Relaxed crystal structures

BaNdCuO2(BO3) (P4bm), relaxed in r2SCAN:
{"group": "P4bm", "cell": {"a": 5.513, "c": 7.523}, "sites": [["Ba", "2a", 0, 0, 0], ["Nd", "2a", 0, 0, 0.4936], ["Cu", "2b", 0.5, 0, 0.2704], ["B", "2b", 0.5, 0, 0.7583], ["O", "2b", 0.5, 0, 0.9422], ["O", "4c", 0.1555, 0.6555, 0.6704], ["O", "4c", 0.2524, 0.7524, 0.2866]]}

SrNd2Cu2O6 (I4/mmm), relaxed in r2SCAN:
{"group": "I4/mmm", "cell": {"a": 3.808, "c": 19.634}, "sites": [["Sr", "2a", 0, 0, 0], ["Nd", "4e", 0, 0, 0.177], ["Cu", "4e", 0, 0, 0.5897], ["O", "8g", 0, 0.5, 0.0904], ["O", "4e", 0, 0, 0.7059]]}

Ca2Nd2Cu3O8 (I4/mmm), relaxed in r2SCAN:
{"group": "I4/mmm", "cell": {"a": 3.801, "c": 25.319}, "sites": [["Ca", "4e", 0, 0, 0.5621], ["Nd", "4e", 0, 0, 0.6935], ["Cu", "2a", 0, 0, 0], ["Cu", "4e", 0, 0, 0.1244], ["O", "4c", 0, 0.5, 0], ["O", "8g", 0, 0.5, 0.1258], ["O", "4e", 0, 0, 0.2157]]}

Ca3Nd3Cu3AlO12 (P4/nmm), relaxed in r2SCAN:
{"group": "P4/nmm", "origin": 2, "cell": {"a": 5.329, "c": 18.66}, "sites": [["Ca", "4f", 0.75, 0.25, 0.0848], ["Ca", "2c", 0.25, 0.25, 0.5908], ["Nd", "4f", 0.75, 0.25, 0.2644], ["Nd", "2c", 0.25, 0.25, 0.4123], ["Al", "2b", 0.75, 0.25, 0.5], ["Cu", "2c", 0.25, 0.25, 0], ["Cu", "2c", 0.25, 0.25, 0.1676], ["Cu", "2c", 0.25, 0.25, 0.8306], ["O", "4d", 0, 0, 0], ["O", "8j", 0.0004, 0.0004, 0.1714], ["O", "2c", 0.25, 0.25, 0.2913], ["O", "2c", 0.25, 0.25, 0.7094], ["O", "4f", 0.75, 0.25, 0.3929], ["O", "4e", 0, 0, 0.5]]}

Ca2Nd2Cu3O8 (I4/mmm), relaxed in r2SCANh:
{"group": "I4/mmm", "cell": {"a": 3.797, "c": 25.276}, "sites": [["Ca", "4e", 0, 0, 0.5622], ["Nd", "4e", 0, 0, 0.6935], ["Cu", "2a", 0, 0, 0], ["Cu", "4e", 0, 0, 0.1252], ["O", "4c", 0, 0.5, 0], ["O", "8g", 0, 0.5, 0.1256], ["O", "4e", 0, 0, 0.2158]]}

Ca4Nd4Cu3Al2O16 (I4/mmm), relaxed in r2SCAN:
{"group": "I4/mmm", "cell": {"a": 3.742, "c": 49.801}, "sites": [["Ca", "4e", 0, 0, 0.5318], ["Ca", "4e", 0, 0, 0.1529], ["Nd", "4e", 0, 0, 0.5994], ["Nd", "4e", 0, 0, 0.2219], ["Cu", "2a", 0, 0, 0], ["Cu", "4e", 0, 0, 0.0632], ["Al", "4e", 0, 0, 0.6849], ["O", "4c", 0, 0.5, 0], ["O", "8g", 0, 0.5, 0.0644], ["O", "4e", 0, 0, 0.1093], ["O", "4e", 0, 0, 0.648], ["O", "8g", 0, 0.5, 0.1895], ["O", "4e", 0, 0, 0.7306]]}

Ca4Nd4Cu3Al2O16 (Cmcm), relaxed in r2SCAN:
{"group": "Cmcm", "cell": {"a": 5.307, "b": 49.336, "c": 5.308}, "sites": [["Ca", "4c", 0, 0.782, 0.25], ["Ca", "4c", 0, 0.718, 0.25], ["Ca", "4c", 0, 0.095, 0.25], ["Ca", "4c", 0, 0.4745, 0.25], ["Nd", "4c", 0, 0.8501, 0.25], ["Nd", "4c", 0, 0.6498, 0.25], ["Nd", "4c", 0, 0.4062, 0.25], ["Nd", "4c", 0, 0.0269, 0.25], ["Cu", "4c", 0, 0.25, 0.25], ["Cu", "4c", 0, 0.3134, 0.25], ["Cu", "4c", 0, 0.1859, 0.25], ["Al", "4c", 0, 0.9391, 0.25], ["Al", "4c", 0, 0.5602, 0.25], ["O", "4c", 0, 0.3604, 0.25], ["O", "4c", 0, 0.1399, 0.25], ["O", "4c", 0, 0.8988, 0.25], ["O", "4c", 0, 0.6011, 0.25], ["O", "4c", 0, 0.9797, 0.25], ["O", "4c", 0, 0.5208, 0.25], ["O", "8d", 0.25, 0.25, 0], ["O", "16h", 0.2496, 0.3149, 0.0004], ["O", "16h", 0.2509, 0.4395, 0.0002]]}

Ca4Nd4Cu3Al2O16 (I4/mmm), relaxed in r2SCAN:
{"group": "I4/mmm", "cell": {"a": 3.788, "c": 50.143}, "sites": [["Ca", "4e", 0, 0, 0.5313], ["Ca", "4e", 0, 0, 0.152], ["Nd", "4e", 0, 0, 0.5979], ["Nd", "4e", 0, 0, 0.2242], ["Cu", "2a", 0, 0, 0], ["Cu", "4e", 0, 0, 0.0629], ["Al", "4e", 0, 0, 0.6807], ["O", "4c", 0, 0.5, 0], ["O", "8g", 0, 0.5, 0.0637], ["O", "4e", 0, 0, 0.1084], ["O", "4e", 0, 0, 0.6454], ["O", "8g", 0, 0.5, 0.1878], ["O", "4d", 0, 0.5, 0.25]]}
